Relaxed crystal structures

Li2Cu2HfSe4 (P222), relaxed in PBE:
{"group": "P222", "cell": {"a": 5.82, "b": 6.051, "c": 5.808}, "sites": [["Hf", "1a", 0, 0, 0], ["Cu", "1b", 0.5, 0, 0], ["Cu", "1c", 0, 0.5, 0], ["Li", "1h", 0.5, 0.5, 0.5], ["Li", "1f", 0.5, 0, 0.5], ["Se", "4u", 0.2513, 0.2519, 0.2369]]}

NaCu2TaSe4 (Ama2), no spin, relaxed in PBE:
{"group": "Ama2", "cell": {"a": 7.88, "b": 19.267, "c": 5.753}, "sites": [["Na", "4b", 0.25, 0.8262, 0.25], ["Ta", "4b", 0.25, 0.1073, 0.1699], ["Cu", "4a", 0, 0, 0.1568], ["Cu", "4b", 0.25, 0.106, 0.6668], ["Se", "4b", 0.25, 0.0016, 0.4147], ["Se", "4b", 0.25, 0.2084, 0.4155], ["Se", "8c", 0.501, 0.1055, 0.9196]]}

LiCu3ZrSe4 (P-43m), relaxed in PBE:
{"group": "P-43m", "cell": {"a": 5.857}, "sites": [["Zr", "1a", 0, 0, 0], ["Li", "1b", 0.5, 0.5, 0.5], ["Cu", "3d", 0.5, 0, 0], ["Se", "4e", 0.2491, 0.2491, 0.2491]]}

LiCu2TaSe4 (Pma2), relaxed in PBE:
{"group": "Pma2", "cell": {"a": 8.114, "b": 8.47, "c": 5.748}, "sites": [["Li", "2c", 0.25, 0.722, 0.485], ["Ta", "2c", 0.25, 0.2413, 0.0025], ["Cu", "2a", 0, 0, 0.9892], ["Cu", "2c", 0.25, 0.2325, 0.5022], ["Se", "2c", 0.25, -0.0022, 0.2413], ["Se", "2c", 0.25, 0.4654, 0.2525], ["Se", "4d", 0.4941, 0.241, 0.756]]}

Cu3TaSe2S2 (P-4m2), relaxed in PBE:
{"group": "P-4m2", "cell": {"a": 7.977, "c": 5.644}, "sites": [["Ta", "2g", 0, 0.5, -0.0127], ["Cu", "2g", 0, 0.5, 0.4823], ["Cu", "4h", 0.2544, 0.2544, 0], ["S", "4k", 0.2362, 0.5, 0.2276], ["Se", "4j", 0.2473, 0, 0.2604]]}

CsAgCu2Se2 (C2/m), no spin, relaxed in PBE:
{"group": "C2/m", "cell": {"a": 10.053, "b": 5.466, "c": 7.129, "beta": 88.22}, "sites": [["Cs", "2a", 0, 0, 0], ["Ag", "2d", 0, 0.5, 0.5], ["Cu", "4f", 0.25, 0.25, 0.5], ["Se", "4i", 0.3198, 0, 0.257]]}
